Relaxed point defects in TiHfC (F-43m)

Each is one defect in a periodic cell, named by the atoms that it adds and removes. Nearby atoms may have rearranged, and its site needn't be the most stable one. Unless it was free, the lattice is the bulk crystal's, which may come from another functional.

O in place of one C atom (C23Hf24OTi24), relaxed in r2SCAN:
72
Lattice="8.969 -4.4845 4.4845 17.938 0 0 13.4535 -4.4845 17.938" pbc="T T T"
Hf 19.085 -1.137 1.146
Hf 10.119 -1.145 1.15
Hf 10.119 -3.335 3.34
Hf 19.085 -3.338 3.348
Hf 3.335 -1.149 3.335
Hf 12.304 -1.149 3.336
C 10.065 -1.094 3.392
C 19.03 -1.107 3.376
Ti 7.941 -1.027 3.457
Ti 16.902 -1.034 3.451
Ti 12.422 -3.462 5.514
Ti 21.387 -3.456 5.506
C 14.548 -3.392 5.579
C 23.515 -3.391 5.576
Hf 7.822 -3.333 5.633
Hf 16.792 -3.334 5.637
Hf 14.604 -3.332 7.82
Hf 23.568 -3.336 7.816
Ti 9.998 -3.462 7.935
Ti 18.97 -3.453 7.945
C 16.845 -3.388 7.875
C 25.809 -3.391 7.875
Ti 18.97 -5.508 10.001
Ti 27.936 -5.518 9.99
Ti 16.908 -3.455 10
Ti 25.878 -3.458 9.994
Hf 14.6 -5.637 10.116
C 16.843 -5.578 10.064
Hf 23.573 -5.634 10.124
C 25.812 -5.579 10.063
C 10.063 -3.392 10.063
C 19.035 -3.386 10.066
Hf 12.303 -3.332 10.119
Hf 21.276 -3.332 10.124
Hf 16.788 -5.634 12.304
Hf 25.763 -5.63 12.308
Hf 10.121 -3.335 12.307
Hf 19.092 -3.334 12.307
C 14.549 -5.579 12.358
C 23.517 -5.571 12.368
Ti 21.392 -5.515 12.423
Ti 30.364 -5.513 12.425
Ti 14.484 -3.455 12.422
Ti 23.453 -3.454 12.416
C 12.358 -3.389 12.36
C 21.337 -3.39 12.369
C 21.337 -5.571 14.547
Ti 14.484 -5.516 14.483
Ti 23.453 -5.522 14.484
Hf 19.093 -5.634 14.603
Hf 28.059 -5.629 14.605
C 30.296 -5.576 14.55
C 19.033 -5.58 16.843
Hf 21.276 -5.63 16.794
C 28.002 -5.579 16.844
Hf 30.246 -5.628 16.794
Ti 16.906 -5.519 16.903
Ti 25.874 -5.52 16.904
Ti 21.4 -7.938 18.969
C 23.519 -7.874 19.034
Ti 30.355 -7.94 18.969
O 32.495 -7.865 19.042
C 16.83 -5.591 19.03
C 25.814 -5.582 19.033
Ti 18.96 -5.519 18.968
Ti 27.934 -5.514 18.964
Hf 25.754 -7.822 19.086
Hf 34.738 -7.821 19.085
C 25.814 -7.874 21.326
C 34.768 -7.877 21.315
Ti 27.934 -7.942 21.393
Ti 36.897 -7.939 21.388
